Relaxed point defects in TiO2 (Pbcn)

Each is one defect in a periodic cell, named by the atoms that it adds and removes. Nearby atoms may have rearranged, and its site needn't be the most stable one. Unless it was free, the lattice is the bulk crystal's, which may come from another functional.

One Ti vacancy (O64Ti31, charge -2), loosely relaxed in r2SCAN:
95
Lattice="9.0906 -5.5134 0 9.0906 5.5134 0 0 -5.5134 9.7876" pbc="T T T"
O 10.417 -3.326 0.349
O 5.738 -3.394 0.389
O 5.559 -0.648 0.405
O 10.119 -0.646 0.383
O 14.698 -0.642 0.379
O 5.79 2.113 0.385
O 10.325 2.062 0.423
O 9.672 4.64 0.772
Ti 15.886 -1.913 1.135
Ti 11.311 -1.916 1.152
Ti 4.541 0.893 1.227
Ti 9.09 0.882 1.222
Ti 13.643 0.892 1.219
Ti 2.296 -1.914 1.306
Ti 6.871 -1.919 1.299
O 17.603 -0.871 1.67
O 12.622 -0.648 2.039
O 7.858 2.067 2.019
O 12.444 -3.393 2.055
O 7.767 -3.328 2.097
O 3.484 -0.644 2.062
O 8.061 -0.647 2.062
O 12.392 2.113 2.059
O 5.603 -4.86 2.819
O 14.961 -2.028 2.799
O 10.141 0.628 2.849
O 1.27 -2.175 2.928
O 5.733 -2.069 2.877
O 10.335 -2.104 2.859
O 5.592 0.688 2.852
O 10.267 -4.926 3.02
Ti 6.858 -3.69 3.609
Ti 11.359 -3.677 3.644
Ti 13.599 -0.944 3.641
Ti 9.239 -6.33 3.658
Ti 9.106 -0.969 3.683
Ti 4.525 -0.904 3.696
Ti 6.867 1.847 3.664
Ti 11.335 1.781 3.705
O 16.962 -2.07 4.447
O 8.07 -4.889 4.457
O 12.621 -4.835 4.519
O 3.327 -2.105 4.507
O 7.862 -2.105 4.508
O 12.428 -2.071 4.532
O 12.613 0.643 4.487
O 8.059 0.661 4.495
O 10.136 -6.202 5.331
O 5.601 -6.135 5.276
O 1.241 -3.438 5.315
O 5.767 -3.386 5.307
O 10.321 -3.394 5.319
O 14.878 -3.368 5.266
O 5.592 -0.613 5.299
O 10.134 -0.646 5.292
Ti 6.838 -7.291 6.051
Ti 11.42 -7.344 6.146
Ti 4.547 -4.561 6.114
Ti 9.109 -4.56 6.099
Ti 13.638 -4.499 6.115
Ti 6.764 -1.829 6.086
Ti 9.075 0.952 6.131
Ti 11.347 -1.782 6.182
O 8.05 -6.157 6.941
O 12.59 -6.127 6.931
O 3.327 -3.386 6.923
O 7.852 -3.435 6.916
O 16.954 -3.391 6.911
O 8.047 -0.69 6.899
O 12.397 -3.369 6.967
O 12.581 -0.621 6.953
O 5.756 -7.584 7.7
O 10.32 -7.618 7.721
O 5.571 -4.867 7.743
O 10.124 -4.853 7.735
O 14.654 -4.833 7.712
O 5.764 -2.103 7.722
O 1.025 -4.888 7.773
O 10.313 -2.072 7.786
Ti 13.654 -6.417 8.534
Ti 6.846 -3.725 8.524
Ti 4.582 -6.455 8.589
Ti 9.074 -6.484 8.551
Ti 2.233 -3.685 8.622
Ti 11.317 -3.668 8.565
Ti 15.917 -3.677 8.587
Ti 8.946 -0.816 8.573
O 17.01 -4.926 9.209
O 7.822 -2.171 9.302
O 7.846 -7.616 9.375
O 12.449 -7.58 9.356
O 3.49 -4.858 9.412
O 8.04 -4.884 9.381
O 12.593 -4.826 9.38
O 12.313 -2.028 9.432

One Ti vacancy (O64Ti31, atomic moments summing to 1.7 μB), loosely relaxed in r2SCAN:
95
Lattice="9.0906 -5.5134 0 9.0906 5.5134 0 0 -5.5134 9.7876" pbc="T T T"
O 1.079 -0.827 0.309
O 5.806 -3.442 0.385
O 5.538 -0.657 0.395
O 10.104 -0.731 0.413
O 14.66 -0.659 0.394
O 10.335 2.026 0.384
O 5.754 2.073 0.389
O 9.069 -4.155 0.542
O 10.154 -3.573 0.454
Ti 2.238 -1.843 1.243
Ti 15.912 -1.821 1.206
Ti 4.56 0.918 1.248
Ti 9.083 0.93 1.244
Ti 6.849 -1.834 1.298
Ti 11.429 -1.732 1.313
Ti 13.663 0.966 1.25
O 12.345 -3.396 1.982
O 7.848 2.08 2.041
O 7.766 -3.251 2.139
O 3.485 -0.653 2.057
O 17.044 -0.714 2.058
O 8.037 -0.616 2.084
O 12.603 -0.612 2.075
O 12.404 2.079 2.072
O 5.584 -4.877 2.845
O 1.212 -2.157 2.842
O 10.317 -2.118 2.842
O 10.214 -4.942 2.95
O 5.714 -2.091 2.862
O 14.834 -2.146 2.851
O 5.566 0.647 2.851
O 10.133 0.616 2.864
Ti 9.102 -6.324 3.48
Ti 6.86 -3.674 3.629
Ti 11.321 -3.739 3.624
Ti 4.492 -0.953 3.68
Ti 9.081 -0.962 3.703
Ti 13.689 -0.952 3.68
Ti 6.825 1.798 3.669
Ti 11.34 1.794 3.699
O 8.041 -4.868 4.506
O 12.601 -4.865 4.506
O 3.271 -2.112 4.511
O 12.431 -2.099 4.493
O 16.958 -2.122 4.462
O 8.044 0.636 4.531
O 12.596 0.646 4.505
O 7.852 -2.089 4.553
O 10.086 -6.176 5.323
O 5.604 -6.146 5.287
O 1.218 -3.436 5.342
O 5.768 -3.382 5.321
O 10.321 -3.413 5.279
O 14.885 -3.41 5.294
O 5.57 -0.655 5.312
O 10.118 -0.66 5.327
Ti 6.926 -7.322 5.991
Ti 11.294 -7.276 6.083
Ti 4.63 -4.597 6.064
Ti 9.089 -4.562 6.097
Ti 13.631 -4.588 6.094
Ti 11.422 -1.831 6.062
Ti 6.801 -1.791 6.159
Ti 9.06 0.914 6.158
O 3.332 -3.424 6.915
O 12.411 -3.431 6.933
O 8.031 -6.171 6.953
O 12.568 -6.179 6.965
O 7.859 -3.409 6.962
O 16.925 -3.398 6.974
O 8.025 -0.632 7.021
O 12.552 -0.647 6.952
O 5.691 -7.58 7.675
O 5.571 -4.863 7.739
O 10.128 -4.912 7.741
O 10.343 -2.22 7.694
O 10.305 -7.677 7.775
O 14.655 -4.869 7.766
O 5.749 -2.122 7.764
O 0.954 -4.884 7.85
Ti 2.361 -3.695 8.39
Ti 15.657 -3.426 8.43
Ti 9.232 -1.109 8.536
Ti 9.074 -6.46 8.573
Ti 13.605 -6.482 8.582
Ti 4.431 -6.398 8.63
Ti 11.389 -3.78 8.561
Ti 6.809 -3.727 8.566
O 12.321 -7.681 9.41
O 7.822 -7.643 9.372
O 3.451 -4.87 9.392
O 8.047 -4.888 9.399
O 12.587 -4.918 9.421
O 12.42 -2.172 9.378
O 7.842 -2.093 9.38

One Ti vacancy (O64Ti31, charge +2), loosely relaxed in r2SCAN:
95
Lattice="9.0906 -5.5134 0 9.0906 5.5134 0 0 -5.5134 9.7876" pbc="T T T"
O 1.124 -0.715 0.38
O 14.639 -0.67 0.407
O 5.557 -0.607 0.371
O 10.125 -0.644 0.382
O 5.741 2.09 0.381
O 10.335 2.079 0.4
O 5.862 -3.393 0.463
O 9.955 -3.33 0.511
Ti 6.79 -1.686 1.132
O 9.077 -4.057 1.164
Ti 2.262 -1.821 1.248
Ti 15.946 -1.808 1.217
Ti 4.494 0.983 1.203
Ti 9.081 0.961 1.22
Ti 13.651 0.97 1.194
Ti 11.377 -1.68 1.305
O 8.252 -3.347 1.884
O 12.253 -3.447 2.013
O 8.058 -0.653 2.048
O 3.512 -0.652 2.055
O 17.108 -0.748 2.11
O 12.615 -0.619 2.086
O 7.837 2.075 2.066
O 12.437 2.086 2.068
O 5.646 -4.874 2.83
O 5.889 -2.15 2.799
O 5.56 0.623 2.814
O 10.14 0.638 2.836
O 14.835 -2.154 2.853
O 1.242 -2.081 2.858
O 10.334 -2.128 2.876
Ti 4.574 -0.977 3.644
Ti 8.937 -6.603 3.671
Ti 9.077 -0.92 3.682
Ti 13.781 -0.876 3.658
Ti 6.773 1.748 3.678
Ti 11.374 1.795 3.676
Ti 6.78 -3.679 3.78
Ti 11.603 -3.45 3.827
O 8.17 -4.849 4.349
O 12.608 -4.878 4.477
O 16.908 -2.192 4.529
O 3.332 -2.115 4.498
O 7.875 -2.142 4.46
O 12.484 -2.07 4.539
O 8.05 0.621 4.501
O 12.622 0.655 4.501
O 10.143 -6.132 5.206
O 5.629 -6.157 5.298
O 1.235 -3.403 5.296
O 5.793 -3.444 5.272
O 10.342 -3.39 5.27
O 14.851 -3.442 5.306
O 5.595 -0.675 5.277
O 10.141 -0.643 5.298
Ti 11.334 -7.274 6.055
Ti 4.549 -4.641 6.133
Ti 9.099 -4.571 6.07
Ti 9.089 0.939 6.131
Ti 6.803 -7.378 6.197
Ti 13.634 -4.605 6.15
Ti 6.86 -1.775 6.157
Ti 11.277 -1.808 6.223
O 8.063 -6.171 6.895
O 3.328 -3.412 6.94
O 7.853 -3.432 6.906
O 12.386 -3.418 6.944
O 16.935 -3.417 6.946
O 8.076 -0.66 6.932
O 12.584 -0.633 6.942
O 12.581 -6.189 6.954
O 5.744 -7.629 7.748
O 10.321 -7.639 7.74
O 5.578 -4.872 7.734
O 10.128 -4.881 7.7
O 5.775 -2.111 7.729
O 1.039 -4.859 7.76
O 14.641 -4.897 7.76
O 10.314 -2.123 7.761
Ti 2.334 -3.697 8.44
Ti 9.119 -6.432 8.529
Ti 4.493 -6.482 8.559
Ti 13.615 -6.507 8.596
Ti 6.823 -3.711 8.562
Ti 11.366 -3.723 8.571
Ti 15.905 -3.742 8.582
Ti 9.101 -0.879 8.727
O 17.031 -4.96 9.28
O 12.297 -7.668 9.446
O 7.857 -7.636 9.359
O 3.462 -4.868 9.382
O 8.038 -4.891 9.382
O 12.597 -4.891 9.407
O 7.863 -2.156 9.399
O 12.435 -2.155 9.388

One Ti vacancy (O64Ti31, charge -1, atomic moments summing to 0.9 μB), loosely relaxed in r2SCAN:
95
Lattice="9.0906 -5.5134 0 9.0906 5.5134 0 0 -5.5134 9.7876" pbc="T T T"
O 1.124 -0.818 0.314
O 5.755 -3.402 0.386
O 10.106 -0.754 0.408
O 14.607 -0.671 0.39
O 5.551 -0.64 0.398
O 10.329 2.032 0.393
O 5.749 2.083 0.383
Ti 2.274 -1.843 1.233
Ti 15.9 -1.804 1.185
Ti 4.532 0.915 1.196
Ti 9.07 0.937 1.237
Ti 13.626 0.976 1.186
Ti 6.873 -1.857 1.261
Ti 11.427 -1.751 1.332
O 9.868 -4.262 1.513
O 12.364 -3.377 2.016
O 7.837 2.087 2.034
O 7.751 -3.276 2.094
O 17.041 -0.727 2.069
O 3.479 -0.632 2.052
O 8.041 -0.617 2.062
O 12.583 -0.608 2.071
O 12.402 2.087 2.069
O 10.172 -4.74 2.718
O 5.571 -4.872 2.818
O 1.214 -2.094 2.839
O 14.831 -2.128 2.841
O 5.555 0.661 2.841
O 10.127 0.657 2.843
O 5.72 -2.076 2.855
O 10.33 -2.063 2.866
Ti 8.983 -6.449 3.553
Ti 6.855 -3.666 3.588
Ti 4.525 -0.935 3.666
Ti 9.074 -0.944 3.691
Ti 13.712 -0.908 3.672
Ti 6.797 1.806 3.658
Ti 11.354 1.804 3.69
Ti 11.484 -3.573 3.768
O 8.075 -4.852 4.454
O 12.585 -4.853 4.503
O 3.28 -2.092 4.496
O 7.849 -2.092 4.513
O 12.429 -2.075 4.496
O 16.934 -2.111 4.475
O 8.047 0.662 4.487
O 12.604 0.662 4.497
O 10.125 -6.119 5.221
O 5.619 -6.158 5.281
O 1.225 -3.396 5.309
O 5.774 -3.396 5.298
O 10.311 -3.393 5.277
O 14.862 -3.419 5.286
O 5.57 -0.646 5.295
O 10.141 -0.629 5.286
Ti 6.861 -7.372 6.148
Ti 11.295 -7.257 6.05
Ti 4.659 -4.61 6.065
Ti 9.076 -4.561 6.084
Ti 6.815 -1.797 6.141
Ti 9.078 0.913 6.124
Ti 13.663 -4.575 6.157
Ti 11.339 -1.779 6.203
O 8.064 -6.18 6.916
O 12.562 -6.174 6.937
O 3.367 -3.398 6.886
O 7.845 -3.425 6.935
O 12.393 -3.406 6.926
O 16.94 -3.414 6.922
O 8.065 -0.668 6.89
O 12.588 -0.631 6.959
O 10.322 -7.662 7.747
O 5.766 -7.611 7.71
O 5.592 -4.865 7.735
O 10.126 -4.894 7.717
O 14.637 -4.89 7.748
O 10.318 -2.124 7.727
O 1.039 -4.841 7.759
O 5.751 -2.106 7.756
Ti 2.415 -3.7 8.352
Ti 11.333 -3.695 8.541
Ti 4.558 -6.494 8.59
Ti 9.106 -6.471 8.574
Ti 13.583 -6.483 8.566
Ti 6.828 -3.714 8.575
Ti 15.944 -3.735 8.609
Ti 9.061 -0.833 8.697
O 17.047 -4.945 9.26
O 7.871 -7.65 9.374
O 12.288 -7.694 9.411
O 3.46 -4.863 9.381
O 8.052 -4.896 9.38
O 12.561 -4.901 9.384
O 12.434 -2.163 9.381
O 7.842 -2.146 9.383

One Ti vacancy (O64Ti31, charge +1, atomic moments summing to 0.9 μB), loosely relaxed in r2SCAN:
95
Lattice="9.0906 -5.5134 0 9.0906 5.5134 0 0 -5.5134 9.7876" pbc="T T T"
O 5.851 -3.384 0.445
O 1.125 -0.709 0.367
O 10.124 -0.711 0.39
O 14.63 -0.657 0.392
O 5.571 -0.613 0.365
O 5.738 2.082 0.368
O 10.326 2.071 0.396
Ti 6.786 -1.72 1.116
Ti 2.255 -1.806 1.24
Ti 15.897 -1.831 1.179
Ti 9.076 0.945 1.213
Ti 4.483 0.97 1.194
Ti 13.664 1.001 1.202
Ti 11.46 -1.652 1.306
O 9.293 -4.049 1.744
O 12.263 -3.394 1.949
O 8.061 -0.694 2.039
O 3.514 -0.637 2.035
O 7.828 2.054 2.043
O 8.119 -3.545 2.084
O 17.029 -0.774 2.097
O 12.635 -0.568 2.087
O 12.432 2.107 2.064
O 5.628 -4.862 2.842
O 9.948 -4.699 2.769
O 14.812 -2.158 2.838
O 1.221 -2.085 2.842
O 5.868 -2.139 2.797
O 10.354 -2.041 2.832
O 5.558 0.637 2.81
O 10.132 0.657 2.828
Ti 8.958 -6.51 3.597
Ti 4.595 -0.97 3.624
Ti 11.475 -3.557 3.746
Ti 9.075 -0.931 3.676
Ti 13.73 -0.936 3.687
Ti 6.792 1.774 3.667
Ti 11.369 1.803 3.664
Ti 6.765 -3.709 3.804
O 8.008 -4.9 4.509
O 12.583 -4.86 4.453
O 16.924 -2.154 4.497
O 3.317 -2.09 4.47
O 7.867 -2.134 4.481
O 12.425 -2.109 4.48
O 8.054 0.639 4.485
O 12.612 0.651 4.49
O 10.127 -6.112 5.21
O 5.612 -6.175 5.294
O 1.245 -3.392 5.289
O 5.758 -3.406 5.3
O 10.305 -3.387 5.268
O 14.855 -3.429 5.291
O 5.587 -0.654 5.263
O 10.145 -0.632 5.287
Ti 11.324 -7.249 6.014
Ti 4.587 -4.675 6.096
Ti 9.083 -4.576 6.106
Ti 13.636 -4.586 6.13
Ti 9.113 0.928 6.121
Ti 6.849 -7.398 6.173
Ti 6.853 -1.761 6.157
Ti 11.282 -1.827 6.194
O 8.066 -6.187 6.923
O 12.571 -6.169 6.927
O 3.373 -3.393 6.875
O 7.845 -3.416 6.922
O 12.384 -3.411 6.926
O 16.949 -3.419 6.934
O 8.084 -0.652 6.902
O 12.578 -0.637 6.935
O 10.337 -7.652 7.732
O 5.765 -7.617 7.733
O 5.581 -4.868 7.725
O 10.128 -4.884 7.72
O 14.638 -4.885 7.739
O 5.772 -2.093 7.74
O 10.32 -2.11 7.743
O 1.05 -4.828 7.759
Ti 2.417 -3.671 8.346
Ti 4.509 -6.498 8.534
Ti 9.121 -6.474 8.547
Ti 13.617 -6.462 8.561
Ti 15.953 -3.756 8.596
Ti 6.83 -3.713 8.559
Ti 11.352 -3.699 8.56
Ti 9.08 -0.829 8.73
O 17.059 -4.945 9.28
O 7.907 -7.668 9.394
O 12.302 -7.665 9.409
O 3.471 -4.859 9.363
O 8.04 -4.904 9.377
O 12.588 -4.874 9.409
O 7.857 -2.152 9.387
O 12.432 -2.145 9.383

One Ti vacancy (O64Ti31, charge +2), loosely relaxed in HSE06:
95
Lattice="9.0906 -5.5134 0 9.0906 5.5134 0 0 -5.5134 9.7876" pbc="T T T"
O 1.114 -0.757 0.357
O 10.126 -0.653 0.381
O 14.642 -0.664 0.408
O 5.547 -0.603 0.367
O 5.74 2.08 0.379
O 10.339 2.063 0.401
O 5.875 -3.388 0.474
O 9.967 -3.369 0.528
Ti 6.767 -1.664 1.127
O 9.111 -4.06 1.172
Ti 2.254 -1.822 1.247
Ti 15.94 -1.818 1.22
Ti 4.483 0.992 1.195
Ti 9.08 0.964 1.224
Ti 13.656 0.997 1.197
Ti 11.409 -1.653 1.305
O 8.302 -3.387 1.876
O 12.266 -3.429 2.012
O 17.083 -0.784 2.131
O 3.501 -0.651 2.051
O 8.059 -0.668 2.053
O 12.622 -0.603 2.088
O 7.827 2.054 2.068
O 12.432 2.087 2.072
O 5.644 -4.863 2.838
O 5.88 -2.146 2.802
O 5.553 0.628 2.805
O 10.139 0.644 2.837
O 14.828 -2.154 2.861
O 1.233 -2.076 2.853
O 10.341 -2.111 2.861
Ti 4.565 -0.972 3.641
Ti 8.919 -6.618 3.684
Ti 9.075 -0.933 3.68
Ti 13.805 -0.874 3.652
Ti 6.771 1.724 3.681
Ti 11.37 1.787 3.679
Ti 6.75 -3.674 3.821
Ti 11.623 -3.436 3.828
O 8.156 -4.854 4.365
O 12.613 -4.869 4.478
O 16.903 -2.201 4.531
O 3.32 -2.096 4.487
O 7.866 -2.14 4.463
O 12.486 -2.066 4.539
O 8.056 0.624 4.5
O 12.623 0.664 4.505
O 10.128 -6.138 5.22
O 5.627 -6.162 5.293
O 14.857 -3.452 5.308
O 1.24 -3.398 5.294
O 5.779 -3.448 5.285
O 10.346 -3.395 5.258
O 5.592 -0.678 5.267
O 10.14 -0.65 5.293
Ti 11.337 -7.248 6.043
Ti 4.543 -4.674 6.133
Ti 9.095 -4.558 6.079
Ti 9.098 0.956 6.126
Ti 6.809 -7.378 6.213
Ti 13.638 -4.595 6.155
Ti 11.252 -1.805 6.236
Ti 6.858 -1.749 6.17
O 8.06 -6.18 6.905
O 3.339 -3.414 6.924
O 7.849 -3.432 6.907
O 12.38 -3.424 6.948
O 16.939 -3.417 6.95
O 8.08 -0.664 6.905
O 12.583 -0.638 6.946
O 12.583 -6.189 6.953
O 5.742 -7.613 7.739
O 10.33 -7.629 7.738
O 5.573 -4.864 7.729
O 10.121 -4.876 7.701
O 1.042 -4.845 7.747
O 5.78 -2.102 7.74
O 14.639 -4.895 7.754
O 10.312 -2.124 7.75
Ti 2.365 -3.695 8.398
Ti 9.123 -6.449 8.534
Ti 4.478 -6.497 8.555
Ti 13.634 -6.501 8.594
Ti 15.922 -3.757 8.59
Ti 6.824 -3.727 8.563
Ti 11.366 -3.738 8.568
Ti 9.082 -0.874 8.726
O 17.039 -4.956 9.236
O 12.307 -7.659 9.442
O 7.864 -7.635 9.382
O 3.459 -4.86 9.379
O 8.037 -4.888 9.384
O 12.606 -4.877 9.415
O 12.433 -2.154 9.386
O 7.85 -2.148 9.401

One Ti vacancy (O64Ti31, charge +1, atomic moments summing to 0.9 μB), loosely relaxed in HSE06:
95
Lattice="9.0906 -5.5134 0 9.0906 5.5134 0 0 -5.5134 9.7876" pbc="T T T"
O 1.117 -0.746 0.343
O 5.859 -3.383 0.449
O 10.122 -0.716 0.387
O 14.634 -0.657 0.391
O 5.567 -0.613 0.359
O 5.74 2.078 0.373
O 10.333 2.059 0.395
Ti 6.774 -1.698 1.113
Ti 2.253 -1.804 1.237
Ti 15.898 -1.825 1.186
Ti 4.475 0.983 1.191
Ti 9.077 0.955 1.218
Ti 13.668 1.01 1.207
Ti 11.466 -1.642 1.309
O 9.301 -4.063 1.778
O 12.263 -3.388 1.952
O 8.061 -0.695 2.04
O 3.516 -0.642 2.028
O 7.823 2.042 2.044
O 8.142 -3.569 2.096
O 17.029 -0.8 2.119
O 12.638 -0.569 2.083
O 12.431 2.103 2.063
O 5.626 -4.855 2.845
O 9.946 -4.698 2.799
O 14.811 -2.153 2.843
O 1.226 -2.083 2.84
O 5.864 -2.133 2.793
O 10.354 -2.028 2.827
O 5.551 0.642 2.807
O 10.133 0.666 2.829
Ti 8.957 -6.528 3.607
Ti 4.595 -0.975 3.618
Ti 9.074 -0.939 3.672
Ti 13.736 -0.946 3.683
Ti 6.791 1.757 3.668
Ti 11.371 1.793 3.667
Ti 6.766 -3.72 3.811
Ti 11.488 -3.553 3.755
O 8.008 -4.903 4.525
O 12.583 -4.849 4.452
O 16.921 -2.156 4.498
O 3.313 -2.08 4.467
O 7.861 -2.128 4.476
O 12.421 -2.105 4.476
O 8.059 0.645 4.483
O 12.615 0.658 4.493
O 10.124 -6.122 5.229
O 5.602 -6.181 5.29
O 1.248 -3.394 5.289
O 5.766 -3.422 5.293
O 10.311 -3.392 5.272
O 14.858 -3.439 5.291
O 5.583 -0.662 5.254
O 10.138 -0.638 5.287
Ti 11.33 -7.236 6.012
Ti 4.589 -4.68 6.095
Ti 9.08 -4.561 6.111
Ti 13.637 -4.577 6.131
Ti 9.115 0.942 6.117
Ti 6.856 -7.385 6.175
Ti 11.268 -1.817 6.2
Ti 6.852 -1.747 6.157
O 8.067 -6.192 6.929
O 12.576 -6.173 6.93
O 3.37 -3.402 6.878
O 7.843 -3.417 6.929
O 12.383 -3.418 6.929
O 16.943 -3.417 6.931
O 8.082 -0.661 6.886
O 12.585 -0.642 6.934
O 5.76 -7.605 7.72
O 10.34 -7.642 7.734
O 5.579 -4.86 7.721
O 10.123 -4.875 7.722
O 14.633 -4.879 7.732
O 5.772 -2.086 7.739
O 10.325 -2.111 7.734
O 1.048 -4.821 7.75
Ti 2.422 -3.674 8.337
Ti 4.499 -6.504 8.528
Ti 9.125 -6.48 8.55
Ti 13.629 -6.466 8.561
Ti 15.954 -3.758 8.593
Ti 6.829 -3.722 8.562
Ti 11.357 -3.716 8.56
Ti 9.076 -0.84 8.722
O 17.052 -4.948 9.234
O 7.892 -7.652 9.389
O 12.303 -7.659 9.408
O 8.043 -4.891 9.38
O 12.6 -4.864 9.41
O 3.469 -4.849 9.365
O 7.845 -2.141 9.391
O 12.433 -2.14 9.379

One Ti vacancy (O64Ti31, atomic moments summing to 1.7 μB), loosely relaxed in HSE06:
95
Lattice="9.0906 -5.5134 0 9.0906 5.5134 0 0 -5.5134 9.7876" pbc="T T T"
O 10.182 4.652 0.291
O 5.808 -3.444 0.387
O 5.52 -0.653 0.396
O 10.102 -0.746 0.412
O 14.666 -0.664 0.394
O 10.342 2.007 0.383
O 5.759 2.069 0.39
O 9.048 -4.202 0.528
O 10.107 -3.626 0.453
Ti 2.241 -1.849 1.24
Ti 15.917 -1.819 1.202
Ti 4.56 0.931 1.242
Ti 9.083 0.938 1.244
Ti 6.848 -1.824 1.312
Ti 11.445 -1.716 1.313
Ti 13.669 0.975 1.253
O 12.327 -3.397 1.973
O 7.843 2.066 2.046
O 17.053 -0.742 2.074
O 3.478 -0.65 2.056
O 8.045 -0.625 2.086
O 12.612 -0.615 2.073
O 12.406 2.071 2.07
O 7.736 -3.238 2.155
O 5.585 -4.868 2.841
O 1.219 -2.147 2.839
O 10.323 -2.11 2.838
O 5.556 0.663 2.844
O 5.703 -2.069 2.871
O 14.839 -2.135 2.853
O 10.132 0.625 2.865
O 10.215 -4.942 2.977
Ti 9.108 -6.331 3.485
Ti 6.859 -3.667 3.632
Ti 11.317 -3.74 3.624
Ti 4.473 -0.952 3.675
Ti 9.089 -0.973 3.707
Ti 13.704 -0.957 3.68
Ti 6.82 1.783 3.674
Ti 11.346 1.785 3.699
O 8.049 -4.856 4.507
O 12.603 -4.853 4.506
O 3.26 -2.1 4.511
O 12.434 -2.082 4.494
O 16.951 -2.12 4.477
O 8.048 0.644 4.532
O 12.606 0.661 4.503
O 7.847 -2.077 4.555
O 10.085 -6.181 5.336
O 5.607 -6.144 5.282
O 1.221 -3.439 5.34
O 5.766 -3.381 5.333
O 10.323 -3.417 5.278
O 14.887 -3.415 5.292
O 5.565 -0.656 5.311
O 10.118 -0.665 5.323
Ti 6.936 -7.32 5.996
Ti 11.29 -7.262 6.084
Ti 4.651 -4.595 6.057
Ti 13.627 -4.579 6.093
Ti 9.086 -4.545 6.097
Ti 11.434 -1.82 6.055
Ti 6.798 -1.768 6.159
Ti 9.062 0.926 6.157
O 3.333 -3.434 6.914
O 12.406 -3.443 6.93
O 8.036 -6.179 6.953
O 12.572 -6.186 6.968
O 7.857 -3.41 6.964
O 16.923 -3.405 6.979
O 12.553 -0.659 6.954
O 8.033 -0.638 7.012
O 5.689 -7.577 7.683
O 10.123 -4.909 7.742
O 5.573 -4.85 7.737
O 10.348 -2.225 7.69
O 10.307 -7.677 7.776
O 0.958 -4.889 7.836
O 14.65 -4.862 7.762
O 5.757 -2.106 7.766
Ti 2.372 -3.695 8.365
Ti 15.641 -3.416 8.423
Ti 9.243 -1.127 8.52
Ti 9.072 -6.472 8.579
Ti 13.611 -6.487 8.58
Ti 4.419 -6.397 8.646
Ti 11.388 -3.801 8.558
Ti 6.813 -3.735 8.566
O 12.32 -7.678 9.407
O 7.814 -7.627 9.379
O 3.45 -4.865 9.385
O 8.05 -4.881 9.401
O 12.594 -4.915 9.42
O 12.422 -2.171 9.374
O 7.843 -2.086 9.382

One Ti vacancy (O64Ti31, charge -1, atomic moments summing to 0.8 μB), loosely relaxed in HSE06:
95
Lattice="9.0906 -5.5134 0 9.0906 5.5134 0 0 -5.5134 9.7876" pbc="T T T"
O 10.208 4.662 0.297
O 5.759 -3.408 0.386
O 10.108 -0.757 0.401
O 14.609 -0.678 0.39
O 5.534 -0.644 0.393
O 10.332 2.023 0.39
O 5.753 2.07 0.385
Ti 2.274 -1.839 1.23
Ti 15.897 -1.808 1.189
Ti 4.527 0.921 1.191
Ti 9.073 0.945 1.236
Ti 13.632 0.985 1.186
Ti 6.869 -1.84 1.265
Ti 11.438 -1.738 1.329
O 9.875 -4.272 1.542
O 12.361 -3.374 2.016
O 7.833 2.072 2.04
O 7.714 -3.255 2.104
O 17.04 -0.766 2.092
O 3.475 -0.632 2.054
O 8.051 -0.624 2.061
O 12.589 -0.612 2.069
O 12.401 2.084 2.066
O 10.166 -4.727 2.741
O 5.571 -4.87 2.814
O 1.217 -2.09 2.838
O 14.831 -2.127 2.849
O 5.55 0.667 2.838
O 10.128 0.667 2.842
O 5.714 -2.065 2.858
O 10.342 -2.046 2.864
Ti 8.981 -6.475 3.569
Ti 6.856 -3.672 3.588
Ti 9.082 -0.951 3.691
Ti 4.521 -0.939 3.665
Ti 13.719 -0.916 3.674
Ti 6.794 1.788 3.664
Ti 11.361 1.796 3.689
Ti 11.504 -3.562 3.776
O 8.083 -4.853 4.452
O 12.59 -4.838 4.503
O 3.275 -2.085 4.497
O 7.849 -2.083 4.509
O 12.43 -2.067 4.499
O 16.927 -2.116 4.481
O 8.052 0.665 4.488
O 12.609 0.67 4.496
O 10.124 -6.126 5.237
O 5.613 -6.159 5.279
O 1.232 -3.399 5.306
O 5.773 -3.4 5.305
O 10.32 -3.399 5.273
O 14.865 -3.426 5.29
O 5.565 -0.648 5.293
O 10.136 -0.633 5.289
Ti 11.295 -7.246 6.048
Ti 4.669 -4.601 6.06
Ti 9.076 -4.546 6.082
Ti 6.816 -1.781 6.137
Ti 9.081 0.925 6.122
Ti 6.86 -7.362 6.154
Ti 13.662 -4.565 6.162
Ti 11.335 -1.768 6.212
O 8.063 -6.185 6.916
O 12.562 -6.18 6.94
O 3.361 -3.41 6.889
O 7.844 -3.427 6.935
O 12.392 -3.41 6.929
O 16.938 -3.416 6.918
O 8.064 -0.673 6.879
O 12.589 -0.64 6.957
O 10.323 -7.656 7.746
O 5.763 -7.6 7.703
O 5.59 -4.857 7.732
O 10.119 -4.884 7.716
O 14.632 -4.886 7.742
O 10.326 -2.125 7.721
O 1.036 -4.835 7.756
O 5.753 -2.098 7.753
Ti 2.422 -3.705 8.343
Ti 11.335 -3.71 8.54
Ti 4.555 -6.505 8.589
Ti 9.106 -6.481 8.574
Ti 13.589 -6.488 8.564
Ti 6.828 -3.724 8.573
Ti 15.945 -3.74 8.604
Ti 9.061 -0.847 8.692
O 17.035 -4.954 9.216
O 12.293 -7.692 9.408
O 7.864 -7.64 9.375
O 3.461 -4.855 9.378
O 8.054 -4.888 9.378
O 12.571 -4.896 9.384
O 12.432 -2.162 9.38
O 7.831 -2.138 9.386
